Relaxed crystal structures

HfTa4Re5 (P4/mmm), relaxed in r2SCAN:
{"group": "P4/mmm", "cell": {"a": 3.198, "c": 16.05}, "sites": [["Hf", "1a", 0, 0, 0], ["Ta", "2g", 0, 0, 0.2016], ["Ta", "2g", 0, 0, 0.4007], ["Re", "1d", 0.5, 0.5, 0.5], ["Re", "2h", 0.5, 0.5, 0.1058], ["Re", "2h", 0.5, 0.5, 0.3026]]}
